Relaxed structures from a DFT study of these cases:
- the reaction C4H7O2* + H* → nPrCOOH at a full inhibitor layer of butanoic acid (bound by nPrCOOH + OH* → C4H7O2* + H2O; 4.5 per nm²) on amorphous Al2O3 with 7.2 OH per nm²
- the reaction C4H7O2* + H* → C3H8 + CO2* at a full inhibitor layer of butanoic acid (bound by nPrCOOH + OH* → C4H7O2* + H2O; 4.5 per nm²) on amorphous Al2O3 with 7.2 OH per nm²

They can include metastable forms and reference structures, such as a clean host or a free molecule. Learned potentials proposed many of the starting structures, and made any amorphous part.

A slab (Al36C20H44O66), relaxed in r2SCAN+rVV10 with the first 52 atoms held:
166
Lattice="10.3634 0 0 -0.0736 10.699 0 0 0 32.5" pbc="T T F"
H 0.559 4.656 6
H 9.607 0.713 6.199
H 5.632 10.403 6.731
O 0.467 5.129 6.829
O 9.748 10.666 6.761
H 9.216 6.821 7.071
O 5.081 10.394 7.52
H 5.85 3.325 7.611
H 1.074 0.032 7.696
O 8.667 6.339 7.703
O 9.895 2.857 7.856
O 7.309 9.059 7.923
O 7.394 1.112 8.008
O 5.21 2.731 8.013
O 2.407 3.369 8.13
Al 9.449 4.684 8.081
Al 1.776 5.05 8.104
O 2.843 6.349 8.106
Al 8.641 10.293 8.097
O 1.708 0.529 8.281
Al 1.059 2.227 8.485
Al 5.694 1.061 8.626
O 7.882 4.029 8.639
O 9.609 8.793 8.656
Al 8.473 2.212 8.85
Al 5.698 9.097 8.78
Al 8.071 7.672 8.858
O 3.776 9.044 9.201
Al 3.864 3.176 9.336
O 0.419 4.942 9.326
O 9.387 0.712 9.424
Al 3.141 7.388 9.432
O 4.031 1.361 9.509
O 6.329 7.542 9.528
Al 2.936 10.63 9.5
O 5.972 10.427 9.972
Al 6.879 4.149 10.114
O 0.801 2.328 10.245
O 5.134 4.168 10.174
Al 10.305 8.272 10.16
O 1.593 7.613 10.329
O 9.011 7.104 10.36
O 7.605 2.534 10.503
O 2.728 4.054 10.619
Al 0.226 0.58 10.739
O 4.096 6.629 10.674
Al 0.954 4.024 10.781
O 1.936 10.629 10.955
O 7.274 5.504 11.122
Al 5.875 6.843 11.183
O 9.971 9.604 11.252
Al 4.009 4.947 11.604
Al 5.937 10.11 11.638
Al 8.88 5.951 11.719
O 10.064 4.581 11.954
Al 8.044 1.815 12.105
Al 1.984 7.262 12.066
O 6.41 8.42 12.177
O 9.761 1.298 12.264
O 4.411 10.493 12.449
O 6.924 0.535 12.591
O 2.477 5.646 12.576
O 5.239 5.969 12.619
O 0.268 7.449 12.664
Al 2.561 10.389 12.697
O 4.483 3.59 12.754
Al 10.086 9.165 12.904
O 2.741 8.508 13.039
O 2.297 1.473 13.152
O 7.596 3.137 13.158
O 8.629 5.968 13.554
O 0.881 10.237 13.552
Al 3.478 2.554 13.728
Al 5.983 3.326 13.729
Al 0.469 1.229 13.821
Al 9.709 4.39 13.798
Al 7.086 8.444 13.852
Al 5.263 0.2 14.02
O 8.829 8.632 14.007
O 0.229 2.927 14.337
Al 2.283 5.421 14.321
Al 5.145 6.141 14.318
O 5.023 1.895 14.435
Al 10.009 7.076 14.434
O 0.58 5.545 14.551
O 6.488 9.882 14.749
H 1.622 3.365 14.768
O 2.593 3.722 14.772
O 6.527 7.1 14.817
O 3.594 10.138 14.758
O 5.983 4.663 14.901
O 3.518 6.598 14.86
Al 2.804 8.359 14.905
O 9.134 1.006 15.047
Al 7.567 5.554 15.201
O 0.999 8.095 15.187
O 8.712 4.178 15.332
H 3.154 10.65 15.461
O 1.566 1.04 15.669
Al 7.808 10.666 15.66
Al 9.406 2.623 15.802
O 9.03 6.792 16.015
H 0.704 8.58 15.997
O 6.71 1.026 16.606
O 3.151 8.623 16.678
C 1.38 1.606 16.772
O 8.428 9.617 16.92
O 0.405 2.399 17.006
O 7.512 5.767 17.139
C 8.6 6.394 17.164
C 7.04 2.069 17.26
O 8.221 2.503 17.268
H 5.768 3.681 17.344
O 0.23 9.443 17.425
H 3.335 1.264 17.492
O 2.358 6.747 17.632
C 2.836 7.872 17.702
C 9.448 9.765 17.724
H 5.567 7.686 17.812
C 2.318 1.295 17.898
C 5.993 2.828 18
H 0.495 5.052 17.951
H 5.086 2.229 18.066
H 2.083 0.256 18.154
H 10.128 7.354 18.282
C 9.392 6.563 18.406
H 5.766 9.264 18.558
C 10.132 5.253 18.74
H 2.516 3.214 18.842
H 9.423 4.421 18.754
C 5.648 8.197 18.774
H 9.128 0.745 18.906
H 3.257 9.588 18.914
C 3.145 8.511 19.043
C 2.212 2.198 19.115
C 9.117 10.358 19.072
H 5.609 5.316 19.151
H 8.702 6.807 19.218
H 7.468 3.723 19.268
H 6.562 7.843 19.258
H 8.108 10.039 19.348
H 1.161 2.27 19.406
C 6.445 3.353 19.361
C 4.429 7.947 19.653
H 2.3 8.322 19.71
C 5.544 4.476 19.845
H 4.294 6.877 19.823
H 0.761 10.314 19.814
H 4.498 4.166 19.895
H 4.095 1.579 20.019
H 1.234 6.176 20.024
H 6.468 2.529 20.083
C 0.481 5.387 20.077
C 10.125 10.06 20.17
C 3.04 1.686 20.286
H 0.991 4.46 20.343
H 10.141 8.983 20.366
H 2.689 0.705 20.617
H 4.576 8.406 20.636
H 5.838 4.828 20.836
H 10.139 5.625 20.879
H 2.983 2.365 21.139
H 9.914 1.204 21.275
C 9.888 0.124 21.45
H 8.82 10.575 21.83
H 0.174 10.595 22.235

A slab (Al36C20H44O66), relaxed in r2SCAN+rVV10 with the first 52 atoms held:
166
Lattice="10.3634 0 0 -0.0736 10.699 0 0 0 32.5" pbc="T T F"
H 0.559 4.656 6
H 9.607 0.713 6.199
H 5.632 10.403 6.731
O 0.467 5.129 6.829
O 9.748 10.666 6.761
H 9.216 6.821 7.071
O 5.081 10.394 7.52
H 5.85 3.325 7.611
H 1.074 0.032 7.696
O 8.667 6.339 7.703
O 9.895 2.857 7.856
O 7.309 9.059 7.923
O 7.394 1.112 8.008
O 5.21 2.731 8.013
O 2.407 3.369 8.13
Al 9.449 4.684 8.081
Al 1.776 5.05 8.104
O 2.843 6.349 8.106
Al 8.641 10.293 8.097
O 1.708 0.529 8.281
Al 1.059 2.227 8.485
Al 5.694 1.061 8.626
O 7.882 4.029 8.639
O 9.609 8.793 8.656
Al 8.473 2.212 8.85
Al 5.698 9.097 8.78
Al 8.071 7.672 8.858
O 3.776 9.044 9.201
Al 3.864 3.176 9.336
O 0.419 4.942 9.326
O 9.387 0.712 9.424
Al 3.141 7.388 9.432
O 4.031 1.361 9.509
O 6.329 7.542 9.528
Al 2.936 10.63 9.5
O 5.972 10.427 9.972
Al 6.879 4.149 10.114
O 0.801 2.328 10.245
O 5.134 4.168 10.174
Al 10.305 8.272 10.16
O 1.593 7.613 10.329
O 9.011 7.104 10.36
O 7.605 2.534 10.503
O 2.728 4.054 10.619
Al 0.226 0.58 10.739
O 4.096 6.629 10.674
Al 0.954 4.024 10.781
O 1.936 10.629 10.955
O 7.274 5.504 11.122
Al 5.875 6.843 11.183
O 9.971 9.604 11.252
Al 4.009 4.947 11.604
Al 5.939 10.117 11.643
Al 8.879 5.949 11.717
O 10.064 4.579 11.954
Al 8.05 1.815 12.102
Al 1.984 7.261 12.066
O 6.402 8.419 12.174
O 9.769 1.305 12.262
O 4.413 10.494 12.465
O 6.952 0.523 12.582
O 2.477 5.645 12.578
O 5.238 5.966 12.616
O 0.268 7.451 12.663
Al 2.556 10.387 12.694
O 4.486 3.585 12.756
Al 10.084 9.166 12.903
O 2.74 8.51 13.039
O 2.299 1.469 13.163
O 7.598 3.131 13.162
O 8.631 5.967 13.552
O 0.878 10.239 13.552
Al 3.48 2.555 13.732
Al 5.986 3.315 13.736
Al 0.467 1.231 13.817
Al 9.715 4.39 13.798
Al 7.08 8.442 13.844
O 8.822 8.637 14.002
Al 5.229 0.183 14.052
O 0.233 2.925 14.347
Al 2.284 5.421 14.325
Al 5.147 6.135 14.315
O 5.021 1.887 14.444
Al 10.008 7.075 14.429
O 0.582 5.546 14.549
O 6.475 9.878 14.746
H 1.627 3.364 14.779
O 2.597 3.722 14.778
O 6.528 7.097 14.811
O 3.575 10.131 14.786
O 5.983 4.658 14.898
O 3.521 6.598 14.855
Al 2.798 8.352 14.907
O 9.138 1.005 15.049
Al 7.564 5.548 15.195
O 0.993 8.105 15.177
O 8.718 4.181 15.33
H 3.098 10.661 15.454
Al 7.81 10.657 15.638
O 1.582 1.03 15.695
Al 9.397 2.623 15.803
O 9.045 6.805 16.012
H 0.701 8.568 16
O 6.748 0.994 16.643
O 3.146 8.569 16.691
C 1.371 1.583 16.8
O 8.439 9.592 16.884
O 0.387 2.37 17.019
O 7.522 5.771 17.119
C 8.607 6.404 17.153
O 8.205 2.541 17.279
C 7.099 1.964 17.393
O 0.228 9.426 17.44
O 2.26 6.68 17.532
H 3.326 1.383 17.576
C 2.811 7.766 17.665
C 9.439 9.748 17.709
C 2.298 1.28 17.943
H 5.291 2.861 17.933
H 0.437 5.007 18.024
H 2.167 0.208 18.133
H 5.248 6.668 18.059
H 10.144 7.336 18.279
C 9.378 6.575 18.407
C 6.142 2.404 18.457
H 9.324 4.442 18.805
C 10.061 5.248 18.79
H 9.145 0.743 18.879
H 5.746 1.497 18.927
H 7.049 4.272 18.941
H 5.92 8.071 18.877
H 2.346 3.141 19.014
C 5.411 7.116 19.041
C 3.174 8.282 19.048
H 3.65 9.261 18.958
C 9.079 10.355 19.045
C 2.065 2.1 19.202
H 8.676 6.867 19.195
H 8.049 10.076 19.287
H 0.994 2.118 19.419
C 6.729 3.374 19.471
H 6.091 6.458 19.586
H 2.238 8.406 19.602
C 4.096 7.309 19.781
H 0.692 10.224 19.84
H 7.63 2.931 19.91
H 3.583 6.348 19.88
H 4.817 4.145 20.147
C 0.38 5.388 20.141
H 1.143 6.169 20.101
H 3.898 1.484 20.187
C 10.038 10.023 20.177
C 2.83 1.55 20.397
H 0.871 4.458 20.432
H 9.995 8.949 20.387
C 5.739 3.735 20.568
H 2.487 0.545 20.656
H 4.278 7.682 20.794
H 10.024 5.647 20.923
H 5.471 2.865 21.171
H 6.158 4.486 21.24
H 9.897 1.193 21.251
H 2.706 2.185 21.277
C 9.805 0.12 21.437
H 8.714 10.63 21.789
H 0.053 10.562 22.247

A slab (Al36C16H36O64), relaxed in r2SCAN+rVV10 with the first 52 atoms held:
152
Lattice="10.3634 0 0 -0.0736 10.699 0 0 0 32.5" pbc="T T F"
H 0.559 4.656 6
H 9.607 0.713 6.199
H 5.632 10.403 6.731
O 0.467 5.129 6.829
O 9.748 10.666 6.761
H 9.216 6.821 7.071
O 5.081 10.394 7.52
H 5.85 3.325 7.611
H 1.074 0.032 7.696
O 8.667 6.339 7.703
O 9.895 2.857 7.856
O 7.309 9.059 7.923
O 7.394 1.112 8.008
O 5.21 2.731 8.013
O 2.407 3.369 8.13
Al 9.449 4.684 8.081
Al 1.776 5.05 8.104
O 2.843 6.349 8.106
Al 8.641 10.293 8.097
O 1.708 0.529 8.281
Al 1.059 2.227 8.485
Al 5.694 1.061 8.626
O 7.882 4.029 8.639
O 9.609 8.793 8.656
Al 8.473 2.212 8.85
Al 5.698 9.097 8.78
Al 8.071 7.672 8.858
O 3.776 9.044 9.201
Al 3.864 3.176 9.336
O 0.419 4.942 9.326
O 9.387 0.712 9.424
Al 3.141 7.388 9.432
O 4.031 1.361 9.509
O 6.329 7.542 9.528
Al 2.936 10.63 9.5
O 5.972 10.427 9.972
Al 6.879 4.149 10.114
O 0.801 2.328 10.245
O 5.134 4.168 10.174
Al 10.305 8.272 10.16
O 1.593 7.613 10.329
O 9.011 7.104 10.36
O 7.605 2.534 10.503
O 2.728 4.054 10.619
Al 0.226 0.58 10.739
O 4.096 6.629 10.674
Al 0.954 4.024 10.781
O 1.936 10.629 10.955
O 7.274 5.504 11.122
Al 5.875 6.843 11.183
O 9.971 9.604 11.252
Al 4.009 4.947 11.604
Al 8.876 5.967 11.707
Al 5.909 10.119 11.66
Al 8.062 1.674 12.01
O 10.082 4.615 11.958
Al 2.005 7.245 12.102
O 6.304 8.378 12.144
O 9.799 1.367 12.174
O 7.314 0.195 12.366
O 5.297 5.874 12.546
O 4.464 10.612 12.577
O 2.511 5.642 12.691
O 0.284 7.527 12.716
Al 2.567 10.392 12.737
O 4.514 3.513 12.779
Al 10.069 9.217 12.908
O 2.729 8.571 12.981
O 2.254 1.483 13.26
O 7.556 2.71 13.416
O 8.696 6.105 13.505
O 0.855 10.286 13.572
Al 0.411 1.27 13.676
Al 7.053 8.511 13.742
Al 3.474 2.54 13.782
Al 9.931 4.537 13.807
Al 5.928 3.236 13.858
O 8.788 8.814 14.081
Al 5.233 6.176 14.205
Al 5.029 0.059 14.332
O 0.097 2.9 14.28
Al 10.079 7.146 14.46
O 4.973 1.841 14.57
Al 2.401 5.54 14.623
O 0.666 5.634 14.591
O 3.698 6.775 14.665
O 6.586 7.147 14.734
O 6.498 9.903 14.704
O 2.654 3.739 14.845
O 6.035 4.704 14.838
O 9.204 0.881 14.885
Al 8.657 2.569 14.932
Al 2.873 8.428 14.892
H 1.739 3.408 15.004
O 3.541 10.027 14.963
O 8.731 4.304 15.146
Al 7.601 5.656 15.125
O 1.053 8.15 15.211
Al 8.115 10.288 15.487
O 9.033 6.814 15.961
H 0.873 8.428 16.146
O 7.382 2.514 16.275
O 2.444 5.835 16.595
O 3.093 7.994 16.749
O 9.051 9.414 16.71
O 7.13 0.389 16.846
C 6.817 1.599 16.953
O 7.624 5.699 17.125
C 8.744 6.254 17.095
C 2.886 6.846 17.233
H 4.999 2.561 17.364
H 5.431 8.208 17.477
C 9.933 9.739 17.609
H 0.31 5.865 17.67
O 0.623 9.115 17.718
H 9.586 1.088 17.921
C 5.758 2.007 17.926
C 9.756 6.194 18.175
H 5.298 1.107 18.338
H 5.205 5.854 18.278
C 9.677 0.184 18.538
H 9.979 7.215 18.501
C 5.477 7.976 18.541
H 6.722 3.813 18.577
C 3.245 6.677 18.683
H 6.53 7.926 18.827
H 8.672 0.007 18.936
H 9.095 4.304 18.929
C 4.774 6.665 18.875
C 6.318 2.907 19.033
H 2.816 5.744 19.053
H 5.018 8.812 19.075
H 1.306 0.596 19.211
H 2.815 7.517 19.237
C 9.401 5.273 19.333
H 7.154 2.399 19.529
H 4.403 3.756 19.576
C 0.327 0.394 19.651
H 7.376 5.949 19.708
H 10.314 5.098 19.909
H 4.963 6.407 19.922
H 10.172 2.466 20.038
C 5.245 3.252 20.055
C 8.313 5.816 20.249
H 0.364 10.162 20.213
H 4.861 2.353 20.544
C 10.277 1.525 20.583
H 8.602 6.783 20.67
H 5.636 3.916 20.828
H 9.316 1.313 21.06
H 8.127 5.133 21.08
H 0.65 1.68 21.375

A molecule (C4H8O2), relaxed in r2SCAN+rVV10:
14
C4H8O2
H 0.522 0.509 -3.533
C -0.486 -0.448 1.972
C 0.29 0.212 0.841
C -0.247 -0.188 -0.523
C 0.493 0.45 -1.662
O 1.413 1.221 -1.57
O -0.005 0.054 -2.86
H -0.429 -1.537 1.907
H -0.094 -0.152 2.945
H -1.542 -0.171 1.941
H 1.348 -0.052 0.9
H 0.248 1.3 0.935
H -0.206 -1.273 -0.666
H -1.305 0.074 -0.628

A slab (Al36C17H36O66), relaxed in r2SCAN+rVV10 with the first 52 atoms held:
155
Lattice="10.3634 0 0 -0.0736 10.699 0 0 0 32.5" pbc="T T F"
H 0.559 4.656 6
H 9.607 0.713 6.199
H 5.632 10.403 6.731
O 0.467 5.129 6.829
O 9.748 10.666 6.761
H 9.216 6.821 7.071
O 5.081 10.394 7.52
H 5.85 3.325 7.611
H 1.074 0.032 7.696
O 8.667 6.339 7.703
O 9.895 2.857 7.856
O 7.309 9.059 7.923
O 7.394 1.112 8.008
O 5.21 2.731 8.013
O 2.407 3.369 8.13
Al 9.449 4.684 8.081
Al 1.776 5.05 8.104
O 2.843 6.349 8.106
Al 8.641 10.293 8.097
O 1.708 0.529 8.281
Al 1.059 2.227 8.485
Al 5.694 1.061 8.626
O 7.882 4.029 8.639
O 9.609 8.793 8.656
Al 8.473 2.212 8.85
Al 5.698 9.097 8.78
Al 8.071 7.672 8.858
O 3.776 9.044 9.201
Al 3.864 3.176 9.336
O 0.419 4.942 9.326
O 9.387 0.712 9.424
Al 3.141 7.388 9.432
O 4.031 1.361 9.509
O 6.329 7.542 9.528
Al 2.936 10.63 9.5
O 5.972 10.427 9.972
Al 6.879 4.149 10.114
O 0.801 2.328 10.245
O 5.134 4.168 10.174
Al 10.305 8.272 10.16
O 1.593 7.613 10.329
O 9.011 7.104 10.36
O 7.605 2.534 10.503
O 2.728 4.054 10.619
Al 0.226 0.58 10.739
O 4.096 6.629 10.674
Al 0.954 4.024 10.781
O 1.936 10.629 10.955
O 7.274 5.504 11.122
Al 5.875 6.843 11.183
O 9.971 9.604 11.252
Al 4.009 4.947 11.604
Al 8.869 5.95 11.714
Al 5.961 10.145 11.688
O 10.084 4.608 11.958
Al 1.984 7.264 12.041
Al 8.117 1.777 12.08
O 6.371 8.396 12.179
O 9.863 1.335 12.27
O 7.287 0.317 12.428
O 2.488 5.66 12.576
O 5.225 5.953 12.613
Al 2.565 10.421 12.642
O 4.461 10.54 12.634
O 0.313 7.497 12.71
O 4.488 3.555 12.789
O 2.776 8.546 12.928
Al 10.077 9.208 12.902
O 2.323 1.453 13.183
O 7.564 3.024 13.181
O 8.666 5.993 13.546
O 0.916 10.221 13.572
Al 3.502 2.518 13.784
Al 5.977 3.243 13.776
Al 9.78 4.445 13.8
Al 7.102 8.486 13.82
Al 0.505 1.235 13.857
O 8.86 8.651 14.036
O 0.284 2.973 14.326
Al 2.319 5.41 14.307
Al 5.17 6.141 14.306
Al 5.039 0.013 14.383
O 4.999 1.816 14.528
Al 10.062 7.132 14.461
O 0.628 5.593 14.574
H 1.609 3.377 14.742
Al 2.847 8.36 14.715
O 6.548 9.918 14.741
O 2.609 3.725 14.788
O 6.555 7.111 14.778
O 6.001 4.655 14.884
O 3.529 6.618 14.88
O 9.201 1.054 15.025
Al 7.58 5.566 15.145
O 3.779 9.721 15.176
O 8.747 4.219 15.295
O 1.144 8.079 15.285
Al 7.899 10.675 15.599
O 1.519 1.083 15.666
Al 9.423 2.669 15.784
O 9.095 6.837 16.029
H 0.855 8.634 16.061
O 6.843 0.985 16.624
C 1.403 1.709 16.735
O 8.634 9.632 16.817
O 0.423 2.506 16.991
O 7.521 5.803 17.074
C 8.62 6.404 17.139
H 3.396 1.366 17.276
C 7.11 2.017 17.319
O 8.216 2.608 17.251
H 0.93 6.561 17.415
H 5.318 3.018 17.511
O 3.346 8.069 17.523
O 0.382 9.393 17.488
C 9.596 9.784 17.68
C 2.451 1.534 17.798
C 4.067 8.936 17.807
H 0.454 4.983 18.028
C 6.02 2.533 18.204
O 4.789 9.774 18.153
H 2.217 0.581 18.292
H 2.557 3.623 18.287
C 0.465 6.052 18.262
C 9.384 6.545 18.407
H 5.49 1.664 18.603
H 9.396 7.601 18.684
H 9.43 0.834 18.806
C 2.552 2.665 18.818
H 6.985 4.333 18.831
C 9.21 10.458 18.978
H 8.137 10.318 19.138
H 8.85 5.999 19.186
H 3.522 2.586 19.315
C 6.454 3.501 19.294
H 0.472 2.768 19.438
H 2.274 5.91 19.443
C 1.266 6.32 19.526
H 1.358 7.395 19.697
H 5.553 3.921 19.752
H 8.251 2.476 19.932
C 1.462 2.658 19.882
H 0.714 10.198 20.004
C 10.016 10.019 20.194
H 9.913 8.938 20.33
H 1.485 1.719 20.442
C 7.317 2.843 20.361
H 0.791 5.873 20.403
H 1.607 3.47 20.596
H 6.804 1.994 20.821
H 7.573 3.547 21.155
H 9.751 1.114 21.37
C 9.642 0.032 21.463
H 8.517 10.525 21.676
H 10.153 10.407 22.325
